Relaxed structures: Cd(0001) on Ti2N(111) (anti-rutile structure)

The metal film is strained to fit the substrate, and the learned potential PET-MAD placed it. DFT then relaxed the substrate's upper half and the film's two nearest planes, with the rest of the film rigid.

The interface (72 Cd, 32 N and 64 Ti atoms), relaxed in r2SCAN+rVV10:
168
Lattice="5.7764 0 0 0.5333 22.2274 0 0 0 29.8235" pbc="T T F"
N 1.325 1.003 5.5
N 2.902 6.56 5.5
N 4.48 12.117 5.5
N 6.057 17.674 5.5
Ti 2.951 2.21 5.558
Ti 4.528 7.767 5.558
Ti 0.329 13.324 5.558
Ti 1.907 18.881 5.558
Ti 0.097 2.614 5.78
Ti 4.093 4.924 5.756
Ti 1.674 8.171 5.78
Ti 5.67 10.481 5.756
Ti 3.251 13.728 5.78
Ti 1.471 16.038 5.756
Ti 4.829 19.285 5.78
Ti 3.049 21.595 5.756
Ti 1.266 5.348 5.913
Ti 2.843 10.905 5.913
Ti 4.42 16.462 5.913
Ti 5.998 22.018 5.913
N 4.2 3.179 6.795
N 5.777 8.736 6.795
N 1.578 14.293 6.795
N 3.155 19.85 6.795
Ti 1.386 1.049 7.737
Ti 2.963 6.606 7.737
Ti 4.54 12.163 7.737
Ti 6.118 17.719 7.737
Ti 4.272 1.461 7.94
Ti 2.549 3.717 7.915
N 1.295 5.35 7.95
Ti 5.849 7.018 7.94
Ti 4.126 9.274 7.915
N 2.872 10.907 7.95
Ti 1.65 12.575 7.94
Ti 5.703 14.831 7.915
N 4.45 16.464 7.95
Ti 3.227 18.132 7.94
Ti 1.504 20.388 7.915
N 6.027 22.021 7.95
Ti 5.421 4.132 8.15
Ti 1.222 9.689 8.15
Ti 2.799 15.246 8.15
Ti 4.377 20.803 8.15
N 2.622 1.981 9.091
N 4.199 7.538 9.091
N 5.776 13.095 9.091
N 1.577 18.651 9.091
Ti 1.433 5.359 10.02
Ti 3 10.919 10.02
Ti 4.581 16.476 10.023
Ti 6.183 22.039 10.028
Ti 0.934 2.484 10.161
N 5.521 4.178 10.22
Ti 2.504 8.047 10.169
N 1.313 9.742 10.23
Ti 4.065 13.602 10.181
N 2.881 15.294 10.226
Ti 5.664 19.159 10.156
N 4.501 20.856 10.247
Ti 2.766 0.326 10.349
Ti 4.309 5.879 10.338
Ti 3.812 3.021 10.381
Ti 5.383 8.59 10.367
Ti 5.883 11.448 10.358
Ti 1.156 14.152 10.386
Ti 1.682 16.998 10.354
Ti 2.772 19.714 10.37
N 0.951 0.894 11.414
N 2.502 6.434 11.387
N 4.065 11.994 11.399
N 5.644 17.564 11.39
Ti 5.624 4.117 12.243
Ti 1.403 9.656 12.269
Ti 2.943 15.212 12.257
Ti 4.63 20.745 12.302
Ti 0.729 6.857 12.394
Ti 2.255 12.399 12.363
Ti 3.851 17.939 12.387
Ti 4.973 1.307 12.464
N 3.924 3.036 12.498
N 5.465 8.581 12.476
Ti 4.477 10.328 12.528
N 1.211 14.159 12.529
N 2.906 19.708 12.485
Ti 1.991 21.485 12.533
N 3.24 0.254 12.609
Ti 2.919 4.79 12.574
N 4.743 5.805 12.559
N 0.509 11.366 12.577
Ti 6.055 15.948 12.604
N 2.084 16.94 12.58
Ti 2.235 1.972 12.661
Ti 3.763 7.507 12.684
Ti 1.146 18.687 12.658
Ti 5.273 13.081 12.775
Cd 0.566 3.222 14.836
Cd 4.112 15.761 14.793
Cd 0.612 20.843 14.827
Cd 2.423 8.743 14.878
Cd 5.212 18.318 14.941
Cd 1.81 5.919 14.993
Cd 3.683 11.355 15.023
Cd 2.203 13.748 15.007
Cd 4.705 5.876 15.165
Cd 0.813 11.163 15.178
Cd 1.875 0.754 15.345
Cd 5.308 8.622 15.287
Cd 3.419 3.38 15.453
Cd 2.317 18.419 15.625
Cd 4.764 0.984 16.053
Cd 0.956 16.026 16.08
Cd 3.844 20.684 16.133
Cd 5.259 13.491 16.194
Cd 0.302 4.949 17.672
Cd 1.718 7.426 17.731
Cd 3.138 9.883 17.653
Cd 4.289 17.282 17.754
Cd 1.894 2.514 18.028
Cd 2.894 14.769 18.043
Cd 1.13 22.223 18.337
Cd 1.497 12.3 18.467
Cd 3.151 5.006 18.646
Cd 4.604 7.401 18.614
Cd 0.253 9.792 18.69
Cd 4.347 12.227 18.726
Cd 2.681 19.741 18.716
Cd 5.567 19.715 18.66
Cd 3.453 0.087 18.791
Cd 4.821 2.61 18.757
Cd 1.415 17.253 18.759
Cd 5.702 14.836 18.856
Cd 1.951 0.859 21.447
Cd 4.839 0.859 21.447
Cd 0.405 3.329 21.447
Cd 3.294 3.329 21.447
Cd 1.748 5.799 21.447
Cd 4.637 5.799 21.447
Cd 0.203 8.268 21.447
Cd 3.091 8.268 21.447
Cd 1.546 10.738 21.447
Cd 4.434 10.738 21.447
Cd 2.889 13.208 21.447
Cd 5.777 13.208 21.447
Cd 1.344 15.678 21.447
Cd 4.232 15.678 21.447
Cd 2.686 18.147 21.447
Cd 5.575 18.147 21.447
Cd 1.141 20.617 21.447
Cd 4.029 20.617 21.447
Cd 0.54 0.036 24.233
Cd 3.429 0.036 24.233
Cd 1.883 2.506 24.233
Cd 4.771 2.506 24.233
Cd 0.338 4.975 24.233
Cd 3.226 4.975 24.233
Cd 1.681 7.445 24.233
Cd 4.569 7.445 24.233
Cd 3.024 9.915 24.233
Cd 5.912 9.915 24.233
Cd 1.479 12.385 24.233
Cd 4.367 12.385 24.233
Cd 2.821 14.854 24.233
Cd 5.71 14.854 24.233
Cd 1.276 17.324 24.233
Cd 4.164 17.324 24.233
Cd 2.619 19.794 24.233
Cd 5.507 19.794 24.233

The strained film alone (72 Cd atoms), relaxed in r2SCAN+rVV10:
72
Lattice="5.7764 0 0 0.5333 22.2274 0 0 0 29.8235" pbc="T T F"
Cd 4.862 0.883 15.709
Cd 3.331 3.352 15.729
Cd 4.689 5.808 15.744
Cd 0.252 8.274 15.737
Cd 2.92 13.214 15.749
Cd 4.258 15.687 15.718
Cd 2.723 18.134 15.72
Cd 5.607 18.154 15.745
Cd 1.976 0.869 15.752
Cd 0.444 3.332 15.787
Cd 1.8 5.822 15.772
Cd 3.138 8.276 15.783
Cd 1.593 10.743 15.762
Cd 4.479 10.74 15.791
Cd 5.819 13.209 15.756
Cd 1.36 15.673 15.769
Cd 1.184 20.623 15.769
Cd 4.055 20.623 15.789
Cd 0.571 0.024 18.637
Cd 3.46 0.028 18.617
Cd 1.926 2.488 18.603
Cd 4.808 2.496 18.624
Cd 3.241 4.962 18.633
Cd 4.572 7.438 18.623
Cd 5.913 9.915 18.635
Cd 4.374 12.381 18.602
Cd 2.837 14.845 18.613
Cd 5.716 14.856 18.61
Cd 1.305 17.316 18.593
Cd 2.643 19.787 18.624
Cd 5.535 19.79 18.592
Cd 0.36 4.956 18.659
Cd 1.679 7.443 18.65
Cd 3.02 9.916 18.659
Cd 1.487 12.389 18.662
Cd 4.188 17.321 18.671
Cd 1.951 0.859 21.447
Cd 4.839 0.859 21.447
Cd 0.405 3.329 21.447
Cd 3.294 3.329 21.447
Cd 1.748 5.799 21.447
Cd 4.637 5.799 21.447
Cd 0.203 8.268 21.447
Cd 3.091 8.268 21.447
Cd 1.546 10.738 21.447
Cd 4.434 10.738 21.447
Cd 2.889 13.208 21.447
Cd 5.777 13.208 21.447
Cd 1.344 15.678 21.447
Cd 4.232 15.678 21.447
Cd 2.686 18.147 21.447
Cd 5.575 18.147 21.447
Cd 1.141 20.617 21.447
Cd 4.029 20.617 21.447
Cd 0.54 0.036 24.233
Cd 3.429 0.036 24.233
Cd 1.883 2.506 24.233
Cd 4.771 2.506 24.233
Cd 0.338 4.975 24.233
Cd 3.226 4.975 24.233
Cd 1.681 7.445 24.233
Cd 4.569 7.445 24.233
Cd 3.024 9.915 24.233
Cd 5.912 9.915 24.233
Cd 1.479 12.385 24.233
Cd 4.367 12.385 24.233
Cd 2.821 14.854 24.233
Cd 5.71 14.854 24.233
Cd 1.276 17.324 24.233
Cd 4.164 17.324 24.233
Cd 2.619 19.794 24.233
Cd 5.507 19.794 24.233

The substrate's slab alone (32 N and 64 Ti atoms), relaxed in r2SCAN+rVV10:
96
Lattice="5.7764 0 0 0.5333 22.2274 0 0 0 29.8235" pbc="T T F"
N 1.325 1.003 5.5
N 2.902 6.56 5.5
N 4.48 12.117 5.5
N 6.057 17.674 5.5
Ti 2.951 2.21 5.558
Ti 4.528 7.767 5.558
Ti 0.329 13.324 5.558
Ti 1.907 18.881 5.558
Ti 0.097 2.614 5.78
Ti 4.093 4.924 5.756
Ti 1.674 8.171 5.78
Ti 5.67 10.481 5.756
Ti 3.251 13.728 5.78
Ti 1.471 16.038 5.756
Ti 4.829 19.285 5.78
Ti 3.049 21.595 5.756
Ti 1.266 5.348 5.913
Ti 2.843 10.905 5.913
Ti 4.42 16.462 5.913
Ti 5.998 22.018 5.913
N 4.2 3.179 6.795
N 5.777 8.736 6.795
N 1.578 14.293 6.795
N 3.155 19.85 6.795
Ti 1.386 1.049 7.737
Ti 2.963 6.606 7.737
Ti 4.54 12.163 7.737
Ti 6.118 17.719 7.737
Ti 4.272 1.461 7.94
Ti 2.549 3.717 7.915
N 1.295 5.35 7.95
Ti 5.849 7.018 7.94
Ti 4.126 9.274 7.915
N 2.872 10.907 7.95
Ti 1.65 12.575 7.94
Ti 5.703 14.831 7.915
N 4.45 16.464 7.95
Ti 3.227 18.132 7.94
Ti 1.504 20.388 7.915
N 6.027 22.021 7.95
Ti 5.421 4.132 8.15
Ti 1.222 9.689 8.15
Ti 2.799 15.246 8.15
Ti 4.377 20.803 8.15
N 2.622 1.981 9.091
N 4.199 7.538 9.091
N 5.776 13.095 9.091
N 1.577 18.651 9.091
Ti 1.422 5.348 10.008
Ti 2.999 10.905 10.008
Ti 4.576 16.462 10.008
Ti 6.154 22.019 10.008
Ti 0.919 2.488 10.159
N 5.518 4.174 10.229
Ti 2.496 8.045 10.159
N 1.319 9.731 10.229
Ti 4.073 13.602 10.159
N 2.896 15.288 10.229
Ti 5.651 19.159 10.159
N 4.473 20.845 10.229
Ti 2.734 0.312 10.333
Ti 4.311 5.869 10.333
Ti 5.889 11.426 10.333
Ti 1.69 16.982 10.333
Ti 3.797 3.015 10.402
Ti 5.374 8.572 10.402
Ti 1.175 14.129 10.402
Ti 2.753 19.686 10.402
N 0.916 0.872 11.376
N 2.494 6.429 11.376
N 4.071 11.986 11.376
N 5.648 17.542 11.376
Ti 4.879 1.288 12.311
Ti 5.588 4.096 12.278
Ti 0.68 6.845 12.311
Ti 1.389 9.653 12.278
Ti 2.258 12.402 12.311
Ti 2.967 15.21 12.278
Ti 3.835 17.959 12.311
Ti 4.544 20.767 12.278
Ti 2.891 4.781 12.494
Ti 4.468 10.337 12.494
Ti 6.045 15.894 12.494
Ti 1.847 21.451 12.494
Ti 2.165 1.948 12.594
N 3.877 3.029 12.611
Ti 3.742 7.504 12.594
N 5.455 8.586 12.611
Ti 5.32 13.061 12.594
N 1.256 14.143 12.611
Ti 1.121 18.618 12.594
N 2.833 19.7 12.611
N 3.144 0.238 12.673
N 4.721 5.795 12.673
N 0.522 11.352 12.673
N 2.1 16.909 12.673

The strained film alone (72 Cd atoms), relaxed in r2SCAN+rVV10:
72
Lattice="5.7764 0 0 0.5333 22.2274 0 0 0 29.8235" pbc="T T F"
Cd 1.565 0.607 14.837
Cd 4.453 0.607 14.837
Cd 2.908 3.077 14.837
Cd 5.796 3.077 14.837
Cd 1.363 5.546 14.837
Cd 4.251 5.546 14.837
Cd 2.706 8.016 14.837
Cd 5.594 8.016 14.837
Cd 1.16 10.486 14.838
Cd 4.048 10.486 14.838
Cd 2.503 12.956 14.837
Cd 5.391 12.956 14.837
Cd 0.958 15.425 14.837
Cd 3.846 15.425 14.837
Cd 2.301 17.895 14.837
Cd 5.189 17.895 14.837
Cd 0.756 20.365 14.837
Cd 3.644 20.365 14.837
Cd 1.499 2.258 17.707
Cd 4.387 2.258 17.707
Cd 2.842 4.728 17.707
Cd 5.73 4.728 17.706
Cd 1.296 7.198 17.706
Cd 4.185 7.198 17.706
Cd 2.639 9.667 17.707
Cd 5.527 9.667 17.707
Cd 1.094 12.137 17.706
Cd 3.982 12.137 17.707
Cd 2.437 14.607 17.706
Cd 5.325 14.607 17.706
Cd 0.892 17.076 17.707
Cd 3.78 17.076 17.707
Cd 2.235 19.546 17.706
Cd 5.123 19.546 17.706
Cd 0.689 22.016 17.706
Cd 3.577 22.016 17.707
Cd 1.555 0.611 20.526
Cd 4.443 0.611 20.526
Cd 2.898 3.081 20.526
Cd 5.786 3.081 20.526
Cd 1.353 5.551 20.526
Cd 4.241 5.551 20.526
Cd 2.696 8.021 20.526
Cd 5.584 8.021 20.526
Cd 1.15 10.49 20.526
Cd 4.039 10.49 20.526
Cd 2.493 12.96 20.526
Cd 5.381 12.96 20.526
Cd 0.948 15.43 20.526
Cd 3.836 15.43 20.526
Cd 2.291 17.899 20.526
Cd 5.179 17.899 20.526
Cd 0.746 20.369 20.526
Cd 3.634 20.369 20.526
Cd 1.488 2.258 23.311
Cd 4.376 2.258 23.311
Cd 2.831 4.728 23.311
Cd 5.719 4.728 23.311
Cd 1.285 7.197 23.311
Cd 4.174 7.197 23.311
Cd 2.628 9.667 23.311
Cd 5.516 9.667 23.311
Cd 1.083 12.137 23.311
Cd 3.971 12.137 23.311
Cd 2.426 14.607 23.311
Cd 5.314 14.607 23.311
Cd 0.881 17.076 23.311
Cd 3.769 17.076 23.311
Cd 2.223 19.546 23.311
Cd 5.112 19.546 23.311
Cd 0.678 22.016 23.311
Cd 3.566 22.016 23.311
